Relaxed structures from a DFT study of these cases:
- a Si dangling bond (backed by three N) with Sb in place of the Si near the interface of SiO2 on Si3N4
- a Si dangling bond (backed by three N) near the interface of SiO2 on Si3N4

They can include metastable forms and reference structures, such as a clean host or a free molecule. Learned potentials proposed many of the starting structures, and made any amorphous part.

A periodic cell (H10N81O75SbSi96, charge +2), relaxed in r2SCAN:
263
Lattice="11.3 0 0 0 11.3 0 0.0291 0.0511 25.4063" pbc="T T T"
O 6.294 10.162 0.125
Si 6.863 8.641 0.225
N 1.788 6.49 0.322
Si 3.191 9.739 0.272
O 10.49 10.611 0.304
O 8.976 5.905 0.373
N 10.706 7.883 0.416
Si 9.62 2.28 0.659
O 4.974 5.963 0.802
N 4.174 8.389 0.803
N 1.655 9.281 0.849
O 11.061 2.983 0.945
Si 1.131 2.049 1.046
Si 6.099 4.831 1.067
N 3.762 11.163 1.059
Si 5.496 10.944 1.247
N 8.279 3.113 1.258
Si 3.46 3.854 1.308
Si 10.001 6.631 1.382
N 6.242 1.068 1.599
O 2.537 2.564 1.672
N 5.068 3.544 1.723
N 9.25 0.894 1.828
N 6.617 8.002 1.837
Si 1.521 6.159 1.938
Si 10.605 11.144 1.856
Si 7.757 1.615 2.042
N 11.2 5.535 1.985
N 0.649 0.916 2.215
N 2.708 4.994 2.328
Si 5.011 8.438 2.35
N 7.088 5.303 2.43
Si 1.276 9.209 2.538
Si 5.503 2.19 2.706
Si 8.02 3.908 2.76
N 10.959 9.792 2.84
N 5.167 10.091 2.779
Si 3.716 11.064 2.841
Si 7.389 6.943 2.926
N 9.14 7.106 2.905
H 10.246 9.072 2.909
N 1.465 7.568 3.073
N 7.065 2.565 3.395
Si 10.972 4.627 3.416
H 3.586 6.97 3.505
N 2.35 10.225 3.459
N 4.283 1.29 3.618
N 0.872 3.451 3.744
N 9.475 3.873 3.698
N 4.405 7.526 3.702
Si 0.685 1.722 3.819
Si 2.373 4.28 3.834
H 9.667 1.641 3.938
N 10.452 1.312 4.475
Si 9.656 6.715 4.529
N 11.153 5.989 4.636
N 6.84 7.353 4.607
N 2.417 5.704 4.734
Si 1.314 6.93 4.71
N 1.936 1.159 4.909
N 3.43 3.561 4.979
Si 1.867 10.723 5.046
Si 3.497 1.897 5.078
H 7.4 2.436 5.166
N 8.461 5.528 5.189
Si 5.246 7.217 5.151
Si 9.042 3.952 5.407
N 0.322 10.378 5.653
Si 10.287 0.29 5.773
N 8.056 2.664 5.93
N 9.273 7.762 5.858
Si 3.288 5.002 5.962
Si 7.8 6.835 5.957
N 4.843 5.728 6.07
N 3.042 10.044 6.138
N 1.804 7.669 6.244
H 10.902 4.902 6.307
N 8.928 10.653 6.283
N 4.252 1.599 6.614
N 10.208 4.222 6.607
N 5.078 8.344 6.597
Sb 4.771 10.937 6.685
Si 3.281 8.482 6.799
Si 9.333 9.06 6.903
N 10.758 0.824 7.302
N 2.267 5.141 7.376
N 7.009 6.54 7.431
Si 0.387 10.615 7.359
Si 7.482 2.47 7.521
Si 5.799 5.258 7.461
N 6.087 3.533 7.649
Si 1.803 6.75 7.764
N 7.737 9.132 7.787
Si 8.035 10.859 7.778
N 6.784 0.779 7.877
Si 6.397 8.099 7.962
N 10.779 9.275 7.956
N 1.668 0.179 8.117
Si 4.686 2.545 8.083
Si 10.251 3.77 8.232
N 0.581 3.132 8.265
N 3.183 7.642 8.32
Si 0.553 1.456 8.404
N 8.925 2.683 8.489
Si 1.961 4.037 8.641
N 4.285 10.756 8.722
N 3.268 3.052 8.867
N 4.906 5.513 8.872
N 0.578 6.93 8.959
N 8.884 11.186 9.216
Si 5.658 0.329 9.303
Si 0.25 8.592 9.317
Si 2.636 10.933 9.403
Si 4.31 6.986 9.483
N 5.643 8.108 9.521
Si 9.423 1.478 9.626
N 10.216 4.832 9.571
H 5.272 4.952 9.635
N 5.122 1.848 9.692
N 1.723 9.514 9.855
N 11.114 1.25 9.967
H 9.339 4.874 10.072
N 1.704 4.799 10.169
Si 0.239 5.711 10.222
N 6.504 10.626 10.33
Si 3.584 2.276 10.425
N 2.447 0.96 10.642
Si 8.074 11.182 10.732
N 10.924 8.683 10.903
Si 5.886 9.124 10.904
N 8.461 1.585 11.015
H 8.807 7.065 11.032
N 3.855 6.472 11.054
Si 0.673 0.844 11.391
Si 2.921 4.992 11.374
Si 1.206 9.194 11.476
N 3.684 3.455 11.709
N 11.161 6.243 11.84
Si 9.973 7.545 11.787
N 4.477 9.164 11.933
O 7.075 8.732 11.961
Si 3.776 7.622 12.349
N 0.99 10.664 12.275
N 8.734 10.754 12.266
N 2.044 7.982 12.397
Si 9.111 1.173 12.536
N 10.816 1.591 12.6
O 2.215 5.381 12.789
O 5.616 4.737 12.927
Si 1.149 6.593 12.952
Si 7.464 9.93 13.046
N 6.113 11.055 13.046
Si 4.552 3.527 13.272
N 9.62 8.158 13.339
Si 4.63 10.245 13.344
O 3.285 11.139 13.529
O 5.436 2.231 13.586
H 10.225 8.941 13.574
O 8.064 1.628 13.708
N 4.663 7.039 13.766
Si 1.729 10.74 13.82
Si 6.025 5.948 13.93
O 7.468 6.747 13.899
Si 6.526 1.136 13.987
Si 0.146 1.886 14.151
O 1.244 3.058 14.175
O 0.837 6.872 14.522
O 0.915 0.541 14.632
O 3.628 3.738 14.623
Si 8.424 7.926 14.552
O 1.561 9.398 14.665
N 7.582 9.431 14.684
N 4.86 9.534 14.913
O 10.285 2.202 15.201
O 6.209 5.142 15.331
Si 4.527 7.904 15.268
Si 2.273 3.277 15.431
O 6.395 0.518 15.493
Si 1.541 8.004 15.476
Si 6.293 10.178 15.671
O 3.059 7.601 15.849
O 9.141 7.753 15.979
O 2.442 1.853 16.24
O 5.663 7.391 16.327
O 1.542 4.35 16.452
Si 6.349 5.954 16.726
Si 10.25 1.993 16.805
O 10.524 5.778 16.826
O 0.808 8.239 16.88
O 8.751 1.556 17.14
O 0.09 0.95 17.252
O 7.845 6.079 17.336
Si 9.324 6.77 17.252
O 6.148 9.94 17.27
Si 1.696 0.888 17.376
Si 0.231 4.656 17.411
O 1.976 10.566 17.476
O 10.602 3.355 17.567
O 5.469 5.137 17.76
Si 1.213 9.254 18.1
O 4.676 2.793 18.369
Si 7.972 1.789 18.53
O 7.274 3.251 18.577
Si 5.827 10.771 18.637
O 6.838 0.696 18.697
O 2.254 1.575 18.735
Si 5.798 3.905 18.741
O 9.684 7.494 18.669
O 11.087 9.709 18.727
O 4.371 0.162 18.765
O 0.619 5.109 18.898
Si 3.822 1.646 19.134
O 2.088 8.392 19.185
Si 9.98 8.844 19.54
O 9.056 1.501 19.688
O 8.557 9.569 19.768
O 6.025 9.842 19.954
O 5.734 4.604 20.192
O 3.836 6.555 20.201
Si 0.738 4.978 20.503
Si 2.506 7.465 20.467
O 3.925 2.114 20.677
O 1.827 3.804 20.742
O 1.317 6.443 20.944
Si 7.373 9.848 20.856
O 10.612 8.751 21.047
Si 4.832 5.606 21.082
Si 8.964 1.002 21.223
O 10.644 4.561 21.286
Si 3.132 3.243 21.513
O 7.669 11.332 21.489
O 10.241 0.083 21.596
O 2.889 8.462 21.702
O 8.94 2.421 22.016
O 3.979 4.55 21.981
O 5.785 6.534 21.983
O 7.276 8.722 22.022
Si 10.835 9.976 22.113
Si 10.024 3.558 22.44
O 1.113 10.283 22.358
O 2.658 2.458 22.825
Si 6.807 7.409 22.861
Si 2.181 9.215 22.927
O 11.259 2.677 22.986
O 8.09 6.501 23.282
O 10.117 9.477 23.479
Si 1.384 2.934 23.656
O 9.317 4.321 23.702
O 1.425 4.618 23.743
O 1.263 8.153 23.76
O 3.664 6.563 23.987
O 3.213 9.83 24.04
Si 8.317 5.367 24.423
N 6.105 7.795 24.391
Si 2.524 5.513 24.545
H 9.542 1.813 24.707
O 1.47 1.886 24.902
O 6.894 4.789 25.015
Si 4.688 7.183 25.111
Si 9.948 9.288 25.06
O 3.351 4.261 25.171
Si 1.057 7.999 25.344
O 8.438 8.904 25.373

A periodic cell (H10N81O75SbSi96, charge -1, net moment 1 μB), relaxed in r2SCAN:
263
Lattice="11.3 0 0 0 11.3 0 0.0291 0.0511 25.4063" pbc="T T T"
O 6.308 10.18 0.112
Si 6.866 8.658 0.238
N 1.793 6.508 0.347
Si 3.209 9.764 0.296
O 10.491 10.622 0.315
O 9.016 5.92 0.356
N 10.713 7.895 0.424
Si 9.632 2.294 0.683
O 4.994 5.968 0.774
N 4.186 8.406 0.81
O 11.081 2.995 0.926
N 1.669 9.301 0.864
Si 1.146 2.056 1.05
N 3.775 11.193 1.041
Si 6.127 4.846 1.065
Si 5.506 10.965 1.243
N 8.302 3.143 1.272
Si 3.473 3.876 1.312
Si 10.012 6.642 1.412
N 6.265 1.095 1.567
O 2.554 2.581 1.636
N 5.089 3.566 1.685
N 9.259 0.909 1.818
N 6.63 8.008 1.83
Si 10.618 11.164 1.88
N 11.211 5.541 2.001
Si 1.531 6.174 1.977
Si 7.769 1.64 2.055
N 0.673 0.92 2.205
N 2.717 4.999 2.334
N 7.112 5.321 2.413
Si 5.035 8.469 2.376
Si 1.308 9.232 2.574
Si 5.51 2.212 2.681
Si 8.039 3.93 2.795
N 10.98 9.803 2.841
N 5.207 10.119 2.76
Si 3.749 11.089 2.848
N 9.149 7.132 2.898
Si 7.392 6.958 2.956
H 10.269 9.088 2.954
N 1.483 7.583 3.094
N 7.064 2.586 3.388
Si 10.988 4.631 3.449
H 3.544 7.078 3.514
N 2.39 10.242 3.466
N 4.274 1.353 3.553
N 0.888 3.445 3.731
N 9.499 3.856 3.72
N 4.42 7.541 3.698
Si 0.726 1.709 3.842
Si 2.386 4.279 3.853
H 9.726 1.826 4.106
N 10.487 1.268 4.457
Si 9.658 6.72 4.536
N 11.167 6.008 4.637
N 6.825 7.391 4.59
N 2.428 5.707 4.739
Si 1.342 6.948 4.764
N 1.979 1.157 4.906
N 3.427 3.553 4.982
Si 3.548 1.888 5.11
N 8.435 5.545 5.101
Si 1.955 10.72 5.107
H 7.409 2.465 5.211
Si 5.24 7.217 5.177
Si 9.038 4.011 5.451
N 0.381 10.381 5.667
Si 10.328 0.273 5.786
Si 7.788 6.832 5.93
N 9.27 7.761 5.852
N 8.081 2.696 5.95
Si 3.314 4.998 5.968
N 4.875 5.679 6.044
Sb 5.101 10.901 6.126
N 3.154 10.079 6.151
N 1.843 7.698 6.27
N 8.952 10.652 6.273
H 10.863 4.994 6.371
N 4.348 1.563 6.58
N 10.186 4.292 6.646
N 5.092 8.303 6.582
Si 3.356 8.557 6.877
Si 9.32 9.06 6.907
N 10.78 0.813 7.313
N 2.285 5.148 7.374
N 7.018 6.529 7.408
Si 0.407 10.598 7.383
Si 5.812 5.234 7.453
Si 7.493 2.457 7.552
N 6.109 3.524 7.676
Si 1.839 6.767 7.772
N 7.731 9.136 7.762
Si 8.02 10.879 7.766
N 6.824 0.828 7.886
Si 6.371 8.107 7.906
N 10.777 9.25 7.947
Si 4.712 2.468 8.045
N 1.67 0.152 8.17
N 0.615 3.115 8.249
Si 10.286 3.753 8.231
Si 0.577 1.445 8.42
N 3.192 7.641 8.36
N 8.961 2.678 8.493
Si 1.987 4.018 8.617
N 3.293 3.034 8.84
N 4.91 5.494 8.866
N 0.583 6.911 8.963
N 4.209 10.566 9.009
Si 5.557 0.222 9.217
N 8.921 11.15 9.195
Si 0.22 8.567 9.319
Si 4.327 6.971 9.469
N 5.676 8.059 9.507
Si 2.638 10.869 9.457
Si 9.433 1.449 9.598
N 10.241 4.805 9.589
H 5.266 4.907 9.612
N 5.101 1.772 9.663
N 1.638 9.497 9.889
N 11.108 1.262 9.977
H 9.395 4.75 10.137
N 1.728 4.783 10.16
Si 0.26 5.689 10.21
N 6.519 10.609 10.284
Si 3.579 2.235 10.383
N 2.394 0.979 10.697
Si 8.071 11.162 10.669
Si 5.846 9.142 10.834
N 10.858 8.627 10.908
N 8.456 1.564 10.989
N 3.87 6.462 11.058
H 8.767 6.957 11.098
Si 2.941 4.981 11.349
Si 0.684 0.848 11.369
Si 1.133 9.173 11.48
N 3.707 3.443 11.687
Si 9.957 7.472 11.788
N 11.166 6.191 11.855
O 7.014 8.72 11.949
N 4.459 9.152 11.938
N 8.709 10.732 12.238
Si 3.754 7.62 12.326
N 0.929 10.644 12.29
N 2.018 7.974 12.416
Si 9.095 1.143 12.496
N 10.791 1.576 12.604
O 2.236 5.365 12.782
O 5.626 4.73 12.935
Si 1.154 6.564 12.942
Si 7.426 9.925 12.992
N 6.08 11.055 13.041
Si 4.547 3.519 13.231
N 9.624 8.117 13.343
Si 4.6 10.233 13.316
H 10.176 8.956 13.5
O 3.252 11.114 13.548
O 5.433 2.239 13.607
O 8.06 1.609 13.692
N 4.646 7.032 13.776
Si 1.688 10.724 13.805
Si 6.005 5.951 13.925
O 7.456 6.739 13.929
Si 6.521 1.13 13.962
Si 0.127 1.871 14.13
O 1.223 3.051 14.167
O 0.851 6.83 14.533
Si 8.414 7.939 14.533
O 0.908 0.542 14.648
O 3.622 3.732 14.605
O 1.508 9.399 14.69
N 7.574 9.439 14.652
N 4.845 9.54 14.91
O 10.29 2.216 15.211
O 6.186 5.148 15.341
Si 4.518 7.912 15.255
Si 2.266 3.278 15.396
O 6.396 0.523 15.483
Si 1.531 7.99 15.46
Si 6.289 10.182 15.629
O 3.052 7.62 15.86
O 9.109 7.776 15.988
O 2.442 1.867 16.239
O 5.64 7.403 16.346
O 1.53 4.348 16.435
Si 6.333 5.971 16.72
Si 10.258 2.002 16.802
O 10.499 5.78 16.821
O 0.811 8.215 16.887
O 8.759 1.563 17.145
Si 9.305 6.783 17.241
O 6.168 9.954 17.247
O 0.091 0.959 17.271
O 7.829 6.088 17.346
Si 1.699 0.89 17.356
Si 0.225 4.664 17.389
O 1.974 10.566 17.47
O 10.601 3.362 17.578
O 5.469 5.148 17.772
Si 1.22 9.245 18.084
O 4.689 2.8 18.377
Si 7.982 1.796 18.53
O 7.284 3.259 18.587
Si 5.843 10.775 18.609
O 6.844 0.709 18.701
O 2.265 1.567 18.725
Si 5.807 3.917 18.743
O 9.677 7.496 18.669
O 11.098 9.701 18.726
O 4.386 0.167 18.755
O 0.626 5.128 18.875
Si 3.829 1.647 19.127
O 2.102 8.405 19.186
Si 9.986 8.844 19.538
O 9.067 1.502 19.686
O 8.568 9.582 19.76
O 6.038 9.85 19.934
O 5.749 4.615 20.195
O 3.846 6.568 20.203
Si 0.746 4.986 20.478
Si 2.514 7.477 20.47
O 3.922 2.116 20.672
O 1.843 3.819 20.708
Si 7.38 9.855 20.847
O 1.322 6.45 20.927
O 10.608 8.751 21.049
Si 4.845 5.62 21.086
Si 8.98 1.005 21.223
O 10.651 4.564 21.253
Si 3.133 3.255 21.505
O 7.677 11.341 21.48
O 10.251 0.078 21.591
O 2.888 8.463 21.712
O 8.96 2.427 22.007
O 3.988 4.557 21.967
O 5.8 6.548 21.978
O 7.278 8.729 22.005
Si 10.843 9.971 22.127
O 1.124 10.274 22.348
Si 10.039 3.574 22.432
O 2.656 2.481 22.815
Si 6.812 7.426 22.877
O 11.284 2.705 22.962
Si 2.188 9.213 22.953
O 8.103 6.522 23.274
O 10.129 9.488 23.489
Si 1.394 2.964 23.672
O 9.328 4.354 23.665
O 1.433 4.649 23.737
O 1.264 8.161 23.78
O 3.659 6.588 23.991
O 3.22 9.839 24.045
Si 8.339 5.391 24.427
N 6.104 7.818 24.385
Si 2.522 5.543 24.571
H 9.543 1.855 24.718
O 1.471 1.898 24.89
O 6.918 4.808 24.996
Si 4.69 7.208 25.124
Si 9.956 9.297 25.084
O 3.346 4.281 25.166
O 8.437 8.904 25.334
Si 1.068 8.021 25.379

A periodic cell (H10N81O75SbSi96, charge +1, net moment 1 μB), relaxed in HSE06:
263
Lattice="11.3 0 0 0 11.3 0 0.0291 0.0511 25.4063" pbc="T T T"
O 6.294 10.166 0.135
Si 6.856 8.645 0.237
N 1.781 6.492 0.346
Si 3.198 9.746 0.287
O 10.479 10.61 0.322
O 8.996 5.905 0.362
N 10.706 7.888 0.434
Si 9.621 2.285 0.693
O 4.983 5.95 0.799
N 4.179 8.393 0.81
N 1.66 9.282 0.862
O 11.064 2.985 0.965
Si 1.135 2.059 1.065
Si 6.113 4.824 1.075
N 3.763 11.17 1.058
N 8.281 3.121 1.29
Si 3.465 3.861 1.325
Si 5.494 10.94 1.264
Si 9.998 6.631 1.397
N 6.252 1.064 1.611
O 2.539 2.575 1.688
N 5.074 3.542 1.725
N 9.252 0.903 1.833
N 6.61 7.997 1.836
Si 10.604 11.153 1.873
N 11.194 5.534 2.005
Si 1.512 6.161 1.964
Si 7.76 1.622 2.066
N 0.657 0.914 2.218
N 2.705 4.996 2.339
N 7.092 5.307 2.432
Si 5.015 8.456 2.362
Si 1.278 9.213 2.551
Si 5.506 2.185 2.708
Si 8.018 3.916 2.797
N 10.962 9.796 2.845
N 5.177 10.097 2.793
Si 3.722 11.057 2.839
Si 7.381 6.946 2.94
N 9.134 7.119 2.895
H 10.25 9.078 2.92
N 1.455 7.57 3.088
N 7.059 2.567 3.41
Si 10.968 4.625 3.441
H 3.562 6.999 3.51
N 2.353 10.225 3.467
N 4.286 1.29 3.616
N 0.869 3.443 3.748
N 9.478 3.861 3.729
N 4.388 7.545 3.702
Si 0.691 1.714 3.824
Si 2.368 4.271 3.841
H 9.7 1.831 4.078
N 10.458 1.293 4.465
Si 9.632 6.708 4.519
N 11.136 5.991 4.641
N 6.818 7.407 4.589
N 2.399 5.695 4.733
Si 1.301 6.923 4.724
N 1.947 1.156 4.906
N 3.431 3.562 4.986
Si 3.505 1.896 5.073
N 8.407 5.548 5.114
Si 5.24 7.251 5.144
Si 1.865 10.725 5.053
H 7.414 2.46 5.17
Si 9.024 4.015 5.444
N 0.317 10.394 5.656
Si 10.284 0.296 5.78
N 9.258 7.763 5.845
N 8.063 2.69 5.936
Si 7.777 6.849 5.921
Si 3.286 5.013 5.959
N 4.828 5.761 6.066
N 3.03 10.036 6.147
N 1.798 7.658 6.248
N 8.925 10.658 6.282
H 10.824 5.001 6.372
N 4.264 1.584 6.607
N 5.076 8.396 6.588
N 10.155 4.295 6.655
Sb 4.735 10.92 6.712
Si 3.273 8.467 6.802
Si 9.323 9.06 6.891
N 10.742 0.816 7.32
N 2.276 5.136 7.375
Si 5.79 5.27 7.443
N 6.993 6.554 7.401
Si 0.371 10.612 7.364
Si 7.483 2.475 7.522
N 6.084 3.541 7.636
Si 1.811 6.74 7.768
N 7.726 9.138 7.766
Si 8.027 10.865 7.774
N 6.77 0.79 7.869
Si 6.386 8.11 7.936
N 10.775 9.258 7.944
N 1.662 0.176 8.106
Si 4.699 2.542 8.076
Si 10.259 3.762 8.236
N 0.592 3.123 8.253
N 3.189 7.626 8.312
Si 0.555 1.458 8.404
N 8.927 2.674 8.492
Si 1.96 4.026 8.628
N 4.279 10.769 8.727
N 3.277 3.051 8.856
N 4.921 5.512 8.869
N 0.582 6.922 8.96
N 8.885 11.161 9.206
Si 5.667 0.34 9.291
Si 0.25 8.583 9.306
Si 2.621 10.934 9.396
Si 4.314 6.982 9.465
N 5.642 8.111 9.503
Si 9.432 1.449 9.598
N 10.235 4.806 9.595
H 5.3 4.954 9.624
N 5.121 1.852 9.689
N 1.713 9.517 9.844
N 11.115 1.237 9.963
H 9.368 4.83 10.111
N 1.72 4.797 10.158
Si 0.251 5.701 10.218
N 6.501 10.629 10.322
Si 3.579 2.275 10.406
N 2.439 0.962 10.63
Si 8.079 11.171 10.71
N 10.925 8.671 10.894
Si 5.892 9.122 10.882
N 8.47 1.568 10.993
N 3.871 6.467 11.042
H 8.822 7.034 11.027
Si 0.675 0.833 11.37
Si 2.935 4.993 11.354
Si 1.203 9.19 11.457
N 3.684 3.45 11.699
N 11.178 6.234 11.84
Si 9.989 7.527 11.773
O 7.086 8.73 11.936
N 4.493 9.148 11.925
Si 3.781 7.614 12.331
N 0.992 10.658 12.261
N 8.737 10.749 12.25
N 2.055 7.988 12.386
Si 9.114 1.163 12.509
N 10.821 1.574 12.589
O 2.236 5.389 12.774
O 5.608 4.724 12.933
Si 1.167 6.597 12.935
Si 7.472 9.923 13.022
N 6.119 11.042 13.032
Si 4.543 3.512 13.257
N 9.618 8.147 13.322
Si 4.642 10.225 13.325
H 10.207 8.942 13.546
O 3.299 11.114 13.506
O 5.429 2.219 13.575
O 8.059 1.631 13.673
N 4.666 7.033 13.758
Si 1.742 10.731 13.791
Si 6.02 5.941 13.921
O 7.463 6.736 13.891
Si 6.53 1.129 13.958
Si 0.143 1.864 14.136
O 1.195 3.075 14.205
O 0.858 6.876 14.509
Si 8.422 7.918 14.529
O 0.961 0.55 14.61
O 3.61 3.708 14.606
O 1.56 9.406 14.658
N 7.59 9.425 14.663
N 4.871 9.528 14.899
O 10.263 2.115 15.184
O 6.21 5.14 15.324
Si 4.537 7.902 15.251
Si 2.257 3.279 15.428
O 6.411 0.515 15.466
Si 1.554 8.011 15.459
Si 6.303 10.177 15.641
O 3.069 7.612 15.836
O 9.128 7.741 15.963
O 2.428 1.867 16.254
O 5.661 7.383 16.321
O 1.553 4.366 16.453
Si 6.35 5.951 16.715
Si 10.249 1.973 16.789
O 10.528 5.795 16.835
O 0.831 8.246 16.87
O 8.758 1.548 17.159
Si 9.315 6.775 17.243
O 6.157 9.955 17.247
O 0.094 0.953 17.269
O 7.842 6.077 17.331
Si 1.699 0.891 17.384
Si 0.229 4.657 17.393
O 10.595 3.36 17.494
O 1.975 10.571 17.491
O 5.481 5.122 17.749
Si 1.222 9.249 18.098
O 4.686 2.795 18.398
Si 7.98 1.785 18.544
O 7.281 3.245 18.592
Si 5.839 10.769 18.621
O 6.848 0.693 18.7
O 2.269 1.568 18.742
Si 5.81 3.908 18.747
O 9.663 7.502 18.661
O 11.095 9.686 18.731
O 4.388 0.165 18.764
O 0.602 5.065 18.894
Si 3.832 1.64 19.146
O 2.098 8.391 19.184
Si 9.977 8.839 19.544
O 9.055 1.499 19.706
O 8.56 9.569 19.775
O 6.035 9.837 19.935
O 5.751 4.628 20.184
O 3.838 6.56 20.211
Si 0.738 4.962 20.496
Si 2.503 7.463 20.467
O 3.919 2.1 20.691
O 1.836 3.803 20.743
O 1.311 6.434 20.911
Si 7.37 9.844 20.854
Si 4.84 5.612 21.082
O 10.599 8.747 21.053
Si 8.965 0.993 21.238
O 10.648 4.548 21.281
Si 3.134 3.24 21.519
O 7.665 11.326 21.49
O 10.233 0.067 21.611
O 2.866 8.452 21.711
O 8.954 2.409 22.029
O 3.995 4.54 21.964
O 5.783 6.537 21.988
O 7.261 8.718 22.015
Si 10.828 9.962 22.131
Si 10.029 3.557 22.447
O 1.105 10.266 22.364
O 2.658 2.471 22.834
Si 6.8 7.412 22.872
Si 2.173 9.205 22.946
O 11.271 2.696 22.999
O 8.08 6.502 23.285
O 10.119 9.471 23.498
Si 1.392 2.956 23.676
O 9.309 4.334 23.682
O 1.436 4.635 23.752
O 1.259 8.149 23.782
O 3.661 6.565 24.012
O 3.204 9.827 24.049
Si 8.32 5.372 24.427
N 6.101 7.8 24.395
Si 2.524 5.522 24.576
H 9.54 1.846 24.73
O 1.475 1.914 24.918
O 6.907 4.785 25.021
Si 4.692 7.185 25.131
Si 9.944 9.287 25.083
O 3.34 4.261 25.187
Si 1.057 8.004 25.369
O 8.431 8.901 25.373
